Relaxed structures from a DFT study of an O vacancy near the interface of SiO2 on 4H-SiC(11-20)

They can include metastable forms and reference structures, such as a clean host or a free molecule. Learned potentials proposed many of the starting structures, and made any amorphous part.

A periodic cell (C80H4O56Si106, charge +2), relaxed in HSE06:
246
Lattice="10.6618 0 0 0 10.0772 0 0.455 0.5969 26.1351" pbc="T T T"
C 2.728 2.079 0.546
Si 2.763 0.15 0.637
C 4.516 7.101 0.645
C 9.997 7.21 0.646
C 8.134 2.071 0.662
Si 6.345 2.739 0.731
C 0.855 4.532 0.75
Si 4.536 5.215 0.74
Si 9.825 5.337 0.731
Si 6.299 7.674 0.718
C 6.372 9.56 0.663
Si 8.088 0.148 0.825
Si 0.939 2.654 0.759
C 6.306 4.606 0.778
C 1.04 9.511 0.752
Si 1.131 7.656 0.857
Si 0.107 0.145 2.249
Si 5.412 0.164 2.19
C 5.434 2.052 2.216
Si 3.653 2.672 2.178
Si 9.005 2.722 2.231
C 3.64 4.552 2.238
C 7.236 7.108 2.241
Si 3.679 7.713 2.243
Si 9.023 7.739 2.218
C 3.641 9.622 2.205
C 0.093 2.037 2.257
C 8.989 4.616 2.262
Si 1.861 5.157 2.278
Si 7.211 5.22 2.297
C 1.939 7.026 2.346
C 9.006 9.618 2.284
C 2.778 2.046 3.738
C 6.329 9.609 3.742
Si 2.781 0.153 3.766
Si 8.104 0.169 3.799
C 8.103 2.066 3.755
Si 1.002 2.664 3.798
Si 6.318 2.673 3.777
C 0.989 4.543 3.809
C 6.317 4.56 3.799
Si 4.544 5.188 3.783
Si 9.886 5.199 3.802
C 4.58 7.088 3.765
C 9.896 7.093 3.767
Si 1.013 7.7 3.82
Si 6.351 7.721 3.781
C 1.012 9.591 3.776
Si 0.119 0.142 5.324
Si 5.446 0.147 5.307
C 0.113 2.034 5.323
C 5.446 2.039 5.313
Si 3.67 2.663 5.298
Si 9 2.671 5.314
C 3.668 4.551 5.317
C 8.999 4.558 5.325
Si 1.895 5.18 5.335
Si 7.222 5.187 5.328
C 1.904 7.074 5.339
C 7.234 7.083 5.311
Si 3.68 7.702 5.309
Si 9.007 7.707 5.313
C 3.673 9.591 5.304
C 9 9.597 5.321
C 2.787 2.031 6.839
C 4.574 7.071 6.838
C 9.905 7.075 6.845
Si 6.348 7.698 6.848
C 8.117 2.035 6.85
Si 1.011 2.655 6.865
Si 6.34 2.656 6.856
C 1.012 4.543 6.867
C 6.342 4.545 6.859
Si 4.568 5.176 6.851
Si 9.9 5.18 6.855
Si 1.019 7.696 6.868
C 1.014 9.585 6.859
C 6.342 9.587 6.852
Si 2.791 10.214 6.853
Si 8.119 10.218 6.862
C 5.457 2.024 8.398
C 10.788 2.027 8.409
Si 3.68 2.646 8.38
Si 9.013 2.652 8.389
C 3.686 4.535 8.388
C 9.018 4.54 8.387
Si 1.913 5.17 8.397
Si 7.244 5.171 8.385
C 1.916 7.065 8.396
C 7.247 7.066 8.376
Si 3.691 7.687 8.376
Si 9.022 7.692 8.384
C 3.684 9.575 8.396
C 9.013 9.58 8.395
Si 5.459 10.208 8.405
Si 10.791 10.211 8.402
C 2.793 2.012 9.916
C 8.127 2.019 9.929
Si 1.021 2.645 9.95
Si 6.35 2.635 9.936
C 1.034 4.533 9.94
C 6.361 4.526 9.925
Si 4.587 5.159 9.916
Si 9.923 5.166 9.909
C 4.595 7.053 9.898
C 9.927 7.059 9.915
Si 1.036 7.686 9.932
Si 6.368 7.684 9.908
C 1.022 9.577 9.944
Si 2.8 10.197 9.941
Si 8.132 10.201 9.935
C 6.352 9.572 9.962
Si 3.683 2.623 11.44
C 9.045 4.529 11.447
Si 7.268 5.157 11.432
C 7.284 7.058 11.431
Si 3.712 7.663 11.424
C 5.454 2.002 11.483
C 10.791 2.032 11.517
Si 9.018 2.637 11.456
C 3.708 4.508 11.456
Si 1.943 5.162 11.466
C 1.942 7.054 11.463
Si 9.062 7.685 11.451
C 3.695 9.55 11.494
C 9.023 9.57 11.471
Si 5.456 10.193 11.521
Si 10.806 10.209 11.487
C 2.769 1.978 12.941
Si 9.988 5.177 12.939
C 4.659 6.986 12.9
Si 6.388 7.695 12.935
C 8.099 1.981 12.986
Si 6.341 2.592 13.022
C 6.377 4.474 12.991
C 1.108 4.568 13.045
Si 4.604 5.106 12.983
C 9.979 7.058 12.992
Si 1.094 7.698 13.014
C 1.04 9.57 13.027
Si 2.819 10.176 13.046
Si 8.106 10.163 13.006
Si 1.043 2.665 13.06
C 6.324 9.579 13.119
Si 7.391 5.182 14.33
Si 9.012 2.644 14.414
C 7.319 7.026 14.386
Si 3.864 7.644 14.389
Si 3.6 2.537 14.454
C 9.09 4.522 14.455
Si 9.052 7.641 14.508
C 9.013 9.49 14.48
Si 10.726 10.159 14.513
C 5.407 2.017 14.609
C 10.752 1.976 14.578
C 3.734 4.452 14.575
Si 2.003 5.29 14.585
C 2.087 7.174 14.555
C 3.796 9.479 14.618
Si 5.535 10.193 14.823
H 8.529 9.862 15.39
H 2.937 2.067 15.691
O 4.737 7.13 15.709
O 5.659 2.808 15.807
O 0.984 5.02 15.822
O 6.414 5.177 15.825
O 9.693 6.858 15.84
O 8.48 2.28 15.935
Si 10.043 5.262 15.899
Si 6.318 6.902 15.883
O 0.594 9.44 15.87
O 3.096 9.39 15.892
O 0.361 2.4 15.956
Si 4.955 4.279 15.962
Si 1.789 8.361 16.017
O 6.266 9.722 16.293
Si 9.71 2.764 16.901
O 9.603 4.379 17.188
O 6.931 7.409 17.254
O 4.425 4.693 17.395
O 1.595 7.645 17.446
Si 6.613 8.934 17.753
O 9.696 2.036 18.301
O 5.284 8.779 18.644
O 7.917 9.324 18.669
Si 4.508 4.638 19.004
Si 1.293 8.065 18.989
O 10.574 8.918 19.054
O 2.637 8.835 19.441
O 4.019 3.201 19.464
O 6.03 4.85 19.478
O 3.529 5.757 19.601
O 4.211 0.716 19.652
Si 4.174 9.199 19.741
Si 9.19 2.258 19.816
Si 9.175 9.359 19.758
O 7.732 2.923 19.904
O 1.183 6.788 19.99
O 1.849 2.015 20.212
Si 3.466 1.959 20.292
O 9.197 0.768 20.392
O 10.206 3.205 20.621
Si 6.864 4.069 20.624
Si 2.355 5.931 20.709
Si 1.046 3.059 21.147
O 9.092 8.492 21.127
O 1.749 4.513 21.192
O 4.575 8.641 21.206
O 7.77 5.102 21.459
O 5.851 3.487 21.733
O 3.8 1.966 21.868
O 3.051 6.65 21.986
O 5.726 6.54 22.251
Si 4.412 7.478 22.323
Si 5.095 2.44 22.686
O 1.046 2.459 22.668
Si 7.178 5.982 22.672
Si 8.903 8.508 22.735
O 8.28 7.075 23.021
O 6.079 1.251 23.061
O 7.882 9.648 23.202
O 4.343 8.057 23.831
O 10.194 8.61 23.753
Si 7.263 0.784 24.039
Si 0.867 3.306 24.002
O 10.012 3.89 23.986
O 8.354 2.016 24.137
O 4.576 3.09 24.052
O 7.083 5.225 24.12
O 2.212 4.08 24.36
Si 9.308 2.883 25.1
Si 3.624 3.722 25.151
Si 3.931 8.389 25.349
Si 10.296 9.034 25.317
O 0.474 2.57 25.514
Si 7.655 5.917 25.473
O 0.934 10.03 25.538
O 3.855 10.022 25.498
O 6.482 10.581 25.457
H 6.11 2.921 25.648
O 4.229 5.158 25.58
O 7.48 7.544 25.56
O 9.117 10.119 25.6
O 9.234 5.543 25.658
O 2.443 7.773 25.667
H 1.854 5.53 26.028

A periodic cell (C80H4O56Si106, charge +1, net moment 1 μB), relaxed in HSE06:
246
Lattice="10.6618 0 0 0 10.0772 0 0.455 0.5969 26.1351" pbc="T T T"
C 8.101 2.148 0.531
Si 2.797 0.167 0.648
C 2.813 2.093 0.595
C 6.407 9.557 0.648
Si 8.112 0.224 0.743
Si 4.554 5.218 0.748
C 4.543 7.102 0.69
C 10.03 7.236 0.74
Si 6.323 7.671 0.733
Si 1.012 2.655 0.779
Si 6.323 2.743 0.787
C 0.931 4.549 0.784
C 6.333 4.612 0.81
Si 9.922 5.364 0.801
C 1.075 9.534 0.78
Si 1.162 7.687 0.918
Si 0.125 0.188 2.249
Si 5.439 0.169 2.19
Si 3.684 2.684 2.2
Si 9.025 2.753 2.164
C 3.669 9.634 2.212
C 9.012 9.676 2.241
C 0.113 2.073 2.268
C 5.453 2.057 2.259
C 3.68 4.567 2.255
C 9.021 4.641 2.275
Si 1.905 5.178 2.305
Si 7.245 5.243 2.332
C 7.263 7.125 2.251
Si 3.708 7.731 2.279
Si 9.04 7.786 2.252
C 1.974 7.046 2.389
C 2.787 2.071 3.744
C 8.125 2.101 3.718
C 6.351 9.631 3.735
Si 2.793 0.18 3.766
Si 8.121 0.207 3.775
Si 1.007 2.692 3.807
Si 6.343 2.695 3.794
C 1.01 4.573 3.824
C 6.34 4.583 3.814
Si 4.569 5.213 3.8
Si 9.908 5.229 3.821
C 4.606 7.111 3.788
C 9.911 7.128 3.788
Si 1.03 7.732 3.843
Si 6.371 7.746 3.792
C 1.022 9.621 3.776
Si 0.127 0.176 5.322
Si 5.456 0.175 5.296
C 0.12 2.066 5.326
C 5.455 2.067 5.313
Si 3.677 2.691 5.301
Si 9.012 2.702 5.3
C 3.681 4.58 5.322
C 9.012 4.588 5.33
Si 1.908 5.211 5.35
Si 7.238 5.217 5.344
C 7.25 7.111 5.316
Si 3.692 7.732 5.323
Si 9.019 7.742 5.326
C 3.683 9.62 5.297
C 9.008 9.633 5.302
C 1.918 7.105 5.355
Si 2.791 0.171 6.843
Si 8.121 0.176 6.845
C 2.787 2.064 6.83
C 8.119 2.069 6.831
C 4.582 7.103 6.842
Si 6.354 7.731 6.848
C 6.346 9.619 6.829
Si 1.011 2.689 6.868
Si 6.343 2.689 6.856
C 1.017 4.577 6.871
C 6.347 4.578 6.861
Si 4.574 5.209 6.86
Si 9.907 5.213 6.866
C 9.911 7.109 6.85
Si 1.024 7.73 6.878
C 1.015 9.618 6.851
C 5.451 2.061 8.383
C 10.781 2.063 8.401
Si 3.675 2.683 8.374
Si 9.008 2.688 8.383
C 3.684 4.571 8.386
C 9.016 4.576 8.386
Si 1.912 5.205 8.407
Si 7.242 5.207 8.392
C 1.916 7.1 8.398
C 7.248 7.1 8.368
Si 3.69 7.723 8.376
Si 9.021 7.728 8.386
C 3.679 9.611 8.372
C 9.009 9.616 8.374
Si 5.453 10.244 8.374
Si 10.784 10.247 8.393
C 2.78 2.051 9.894
C 8.113 2.058 9.913
Si 1.008 2.682 9.948
Si 6.338 2.68 9.928
C 1.025 4.57 9.939
C 6.355 4.567 9.92
Si 4.581 5.197 9.923
Si 9.914 5.202 9.918
C 4.588 7.09 9.888
C 9.921 7.096 9.909
Si 1.028 7.723 9.932
Si 6.361 7.721 9.899
C 1.008 9.614 9.926
C 6.341 9.61 9.903
Si 2.784 10.236 9.913
Si 8.117 10.241 9.912
Si 3.663 2.669 11.425
C 9.031 4.567 11.443
Si 7.254 5.195 11.447
C 7.279 7.091 11.409
Si 3.698 7.702 11.415
Si 9.048 7.723 11.446
C 3.672 9.592 11.444
C 9.003 9.609 11.441
Si 5.436 10.241 11.437
C 5.437 2.054 11.463
C 10.767 2.069 11.502
Si 8.998 2.679 11.452
C 3.692 4.55 11.453
Si 1.928 5.199 11.474
C 1.926 7.092 11.456
Si 10.776 10.247 11.47
C 2.729 2.02 12.899
C 4.643 7.021 12.875
Si 6.378 7.723 12.907
C 8.079 2.029 12.977
Si 6.326 2.669 13.016
C 1.082 4.606 13.044
C 6.374 4.551 12.992
Si 4.595 5.144 12.995
Si 9.952 5.215 12.957
C 9.955 7.096 12.984
Si 1.07 7.729 13.009
C 0.993 9.604 13.001
C 6.301 9.613 12.959
Si 2.757 10.219 12.978
Si 8.081 10.209 12.973
Si 1.013 2.707 13.053
Si 3.566 2.577 14.42
Si 8.975 2.708 14.422
C 7.264 7.134 14.426
Si 3.846 7.668 14.369
C 5.354 2.021 14.538
C 9.037 4.587 14.458
Si 7.289 5.279 14.457
C 2.07 7.191 14.539
Si 9.019 7.678 14.502
C 3.706 9.509 14.468
C 8.985 9.536 14.455
Si 5.437 10.204 14.541
Si 10.696 10.192 14.507
C 10.721 2.014 14.578
C 3.726 4.479 14.588
Si 1.991 5.31 14.596
H 8.487 9.908 15.358
H 2.879 2.061 15.619
O 4.755 7.242 15.69
O 5.484 2.656 15.838
O 0.957 5.044 15.822
O 6.443 4.979 15.818
O 9.692 6.895 15.827
O 6.196 9.442 15.784
O 3.066 9.469 15.784
O 8.454 2.316 15.943
Si 10.01 5.288 15.897
Si 6.293 7.797 15.863
O 0.563 9.436 15.86
O 0.337 2.417 15.962
Si 5.012 4.243 15.968
Si 1.8 8.397 15.978
Si 9.687 2.777 16.914
O 9.602 4.392 17.204
O 7.02 7.398 17.239
O 4.451 4.525 17.447
O 1.733 7.652 17.41
O 9.691 2 18.299
Si 7.218 7.782 18.795
Si 4.645 4.218 19.003
Si 1.76 7.78 19.018
O 8.636 8.568 18.98
O 5.935 8.72 19.147
O 4.117 2.742 19.337
O 6.197 4.354 19.447
O 3.277 8.172 19.376
O 0.6 8.816 19.459
Si 9.348 2.008 19.866
O 3.826 5.282 19.874
O 1.5 6.431 19.893
Si 4.585 8.848 20.001
Si 9.772 9.049 20.026
O 4.212 10.393 20.046
O 7.846 2.491 20.162
O 1.87 1.765 20.296
O 9.555 0.518 20.397
Si 3.485 1.681 20.354
O 10.298 3.014 20.685
Si 6.972 3.711 20.699
Si 2.552 5.597 20.802
Si 1.111 2.815 21.277
O 1.832 4.256 21.315
O 9.584 8.286 21.434
O 7.841 4.839 21.502
O 4.91 8.216 21.452
O 3.736 1.985 21.92
O 5.953 3.253 21.852
O 3.151 6.379 22.103
Si 4.523 7.116 22.551
O 5.749 6.039 22.715
O 1.036 2.25 22.809
Si 5.061 2.27 22.753
Si 7.303 5.645 22.769
Si 8.972 8.328 22.904
O 5.888 0.93 23.043
O 8.205 6.915 23.07
O 7.952 9.541 23.204
Si 7.177 0.655 23.973
O 8.03 2.069 23.96
O 10.037 3.762 24.011
O 4.383 7.874 23.961
O 10.185 8.368 23.975
O 4.638 2.988 24.119
Si 0.883 3.126 24.148
O 2.245 4.007 24.33
O 7.582 4.779 24.263
Si 8.717 3.257 24.794
Si 3.642 3.692 25.158
Si 3.944 8.363 25.419
Si 10.31 9.027 25.432
O 6.474 10.507 25.436
O 7.475 7.483 25.549
O 3.863 9.999 25.507
O 9.138 10.152 25.54
O 0.731 2.501 25.638
O 4.289 5.133 25.568
Si 7.781 5.887 25.589
O 0.961 10.003 25.576
H 6.056 2.937 25.717
O 9.363 5.589 25.697
O 2.455 7.765 25.733
H 1.912 5.547 26.051

A periodic cell (C80H4O56Si106), relaxed in HSE06:
246
Lattice="10.6618 0 0 0 10.0772 0 0.455 0.5969 26.1351" pbc="T T T"
Si 2.799 0.148 0.618
C 2.833 2.078 0.588
C 8.107 2.131 0.55
C 6.41 9.537 0.609
Si 8.115 0.223 0.731
C 4.551 7.082 0.675
Si 6.34 7.634 0.67
C 1.073 9.513 0.746
Si 1.029 2.64 0.786
Si 6.333 2.736 0.792
C 0.934 4.535 0.803
C 6.334 4.605 0.848
Si 4.573 5.198 0.752
Si 9.921 5.355 0.821
C 10.048 7.221 0.767
Si 1.173 7.671 0.901
Si 0.126 0.174 2.229
Si 5.446 0.155 2.167
Si 3.698 2.67 2.195
Si 9.022 2.735 2.159
C 7.269 7.118 2.232
C 3.67 9.622 2.199
C 9.011 9.666 2.244
C 5.462 2.042 2.273
C 0.122 2.059 2.274
C 3.683 4.555 2.262
C 9.027 4.625 2.297
Si 1.912 5.167 2.308
Si 7.251 5.233 2.332
Si 3.718 7.719 2.261
Si 9.045 7.779 2.253
C 1.983 7.038 2.385
C 2.793 2.064 3.748
C 8.133 2.094 3.735
C 6.354 9.623 3.732
Si 2.799 0.172 3.754
Si 8.126 0.202 3.772
Si 1.012 2.684 3.806
Si 6.351 2.688 3.797
C 1.016 4.567 3.834
C 6.349 4.579 3.831
Si 4.578 5.205 3.798
Si 9.912 5.22 3.827
C 4.612 7.105 3.785
C 9.915 7.121 3.799
Si 1.036 7.725 3.835
Si 6.378 7.739 3.776
C 1.026 9.614 3.77
Si 0.132 0.174 5.315
Si 5.463 0.173 5.293
C 0.127 2.064 5.335
C 5.462 2.066 5.326
Si 3.684 2.689 5.3
Si 9.016 2.699 5.304
C 3.687 4.579 5.329
C 9.018 4.587 5.346
C 7.254 7.112 5.32
Si 3.7 7.73 5.317
Si 9.024 7.741 5.33
C 3.688 9.619 5.298
C 9.012 9.632 5.31
Si 1.914 5.209 5.351
Si 7.243 5.215 5.35
C 1.923 7.105 5.358
Si 2.798 0.174 6.842
Si 8.127 0.18 6.849
C 2.794 2.068 6.839
C 8.125 2.073 6.846
C 4.586 7.107 6.85
C 6.351 9.623 6.84
Si 1.017 2.692 6.87
Si 6.348 2.693 6.865
C 1.023 4.581 6.881
C 6.353 4.583 6.878
Si 4.58 5.212 6.863
Si 9.911 5.217 6.873
C 9.915 7.113 6.864
Si 1.029 7.734 6.878
Si 6.359 7.735 6.854
C 1.02 9.622 6.856
C 5.458 2.07 8.402
C 10.787 2.072 8.41
Si 3.681 2.692 8.38
Si 9.012 2.697 8.392
C 3.69 4.581 8.395
C 9.021 4.585 8.401
Si 1.916 5.214 8.411
Si 7.246 5.216 8.406
C 1.92 7.11 8.406
C 7.251 7.111 8.391
Si 3.696 7.731 8.383
Si 9.025 7.737 8.397
C 3.685 9.62 8.382
C 9.013 9.626 8.387
Si 5.46 10.252 8.386
Si 10.79 10.256 8.396
C 2.786 2.065 9.906
C 8.118 2.073 9.929
Si 6.343 2.695 9.946
C 1.028 4.584 9.947
C 6.36 4.584 9.942
Si 4.585 5.211 9.928
Si 9.916 5.217 9.929
C 4.592 7.105 9.906
C 9.922 7.112 9.928
Si 1.032 7.737 9.938
Si 6.366 7.735 9.927
C 1.013 9.629 9.935
C 6.345 9.625 9.928
Si 2.791 10.249 9.922
Si 8.122 10.255 9.924
Si 1.012 2.696 9.953
Si 3.668 2.687 11.436
Si 3.705 7.721 11.435
C 5.444 2.074 11.489
C 10.77 2.088 11.511
Si 9.001 2.7 11.466
C 3.696 4.57 11.457
C 9.033 4.588 11.459
Si 1.93 5.218 11.478
Si 7.257 5.216 11.472
C 1.93 7.112 11.465
C 7.28 7.114 11.459
Si 9.05 7.744 11.466
C 3.679 9.61 11.46
C 9.006 9.631 11.458
Si 5.442 10.259 11.467
Si 10.782 10.266 11.476
C 2.732 2.04 12.91
C 4.651 7.045 12.905
C 8.082 2.057 12.999
Si 6.328 2.695 13.048
C 1.078 4.63 13.046
C 6.379 4.58 13.023
Si 4.598 5.168 12.995
Si 9.949 5.241 12.969
C 9.951 7.124 13.008
Si 6.384 7.75 12.976
Si 1.072 7.753 13.015
C 0.999 9.629 13.009
C 6.303 9.64 13.004
Si 2.767 10.238 12.994
Si 8.082 10.237 12.991
Si 1.016 2.732 13.057
Si 3.567 2.601 14.43
Si 8.98 2.743 14.441
Si 3.86 7.69 14.403
C 9.037 4.624 14.477
Si 7.286 5.314 14.501
C 2.076 7.218 14.532
C 7.256 7.174 14.536
Si 9.017 7.715 14.533
C 3.716 9.532 14.497
C 8.986 9.57 14.469
Si 10.696 10.229 14.508
C 5.354 2.049 14.581
C 10.725 2.051 14.584
C 3.719 4.505 14.558
Si 1.993 5.338 14.586
Si 5.449 10.223 14.605
H 8.493 9.948 15.371
H 2.866 2.102 15.628
O 4.747 7.267 15.742
O 0.965 5.076 15.816
O 3.053 9.485 15.8
O 5.446 2.717 15.873
O 6.427 5.012 15.856
Si 10.022 5.335 15.904
O 9.703 6.94 15.852
O 0.56 9.477 15.857
O 6.191 9.459 15.866
O 8.472 2.356 15.97
O 0.351 2.46 15.962
Si 4.969 4.311 15.957
Si 6.277 7.812 16.036
Si 1.779 8.417 15.962
Si 9.714 2.836 16.927
O 9.613 4.451 17.209
O 4.281 4.71 17.345
O 1.649 7.631 17.357
O 6.837 7.452 17.531
O 9.763 2.113 18.331
Si 4.378 4.366 18.905
Si 1.647 7.875 18.951
O 3.661 2.968 19.146
Si 7.08 7.907 19.11
O 8.543 8.632 19.149
O 5.922 4.291 19.314
O 3.184 8.228 19.266
O 0.529 8.998 19.277
O 5.813 8.891 19.38
O 3.921 0.532 19.589
O 3.644 5.466 19.801
Si 9.274 2.159 19.865
O 1.313 6.575 19.87
Si 4.328 9.117 19.948
O 7.751 2.627 20.004
Si 9.779 9.216 20.03
Si 3.289 1.841 20.208
O 9.451 0.665 20.375
O 1.685 1.861 20.359
Si 6.853 3.838 20.548
O 10.151 3.155 20.776
Si 2.388 5.752 20.771
O 7.7 5.138 20.959
Si 7.104 6.624 21.209
Si 0.982 2.95 21.328
O 1.723 4.387 21.305
O 9.908 8.568 21.495
O 4.289 8.838 21.538
O 3.836 2.051 21.705
O 6.008 3.401 21.837
O 5.594 6.593 21.84
O 2.966 6.595 22.033
O 8.02 7.187 22.435
Si 4.315 7.444 22.359
Si 5.092 2.362 22.649
O 1.031 2.335 22.829
Si 8.98 8.426 22.801
O 5.921 1.031 22.985
O 8.004 9.658 23.149
Si 7.193 0.725 23.939
O 4.412 7.815 23.928
O 8.102 2.065 23.976
O 4.564 2.993 24.026
O 10.027 8.217 24.027
O 10.056 3.807 24.088
Si 0.867 3.163 24.199
O 2.23 4.048 24.375
O 7.605 4.588 24.46
Si 8.661 3.34 24.789
Si 3.65 3.691 25.14
Si 3.96 8.325 25.388
Si 10.277 8.961 25.432
O 6.481 10.502 25.392
Si 7.765 5.8 25.547
O 7.441 7.415 25.477
O 0.954 9.93 25.54
O 3.87 9.964 25.486
O 4.316 5.113 25.571
O 9.151 10.119 25.556
O 0.77 2.459 25.655
O 9.371 5.646 25.729
O 2.47 7.732 25.722
H 6.019 2.905 25.757
H 1.911 5.535 26.068
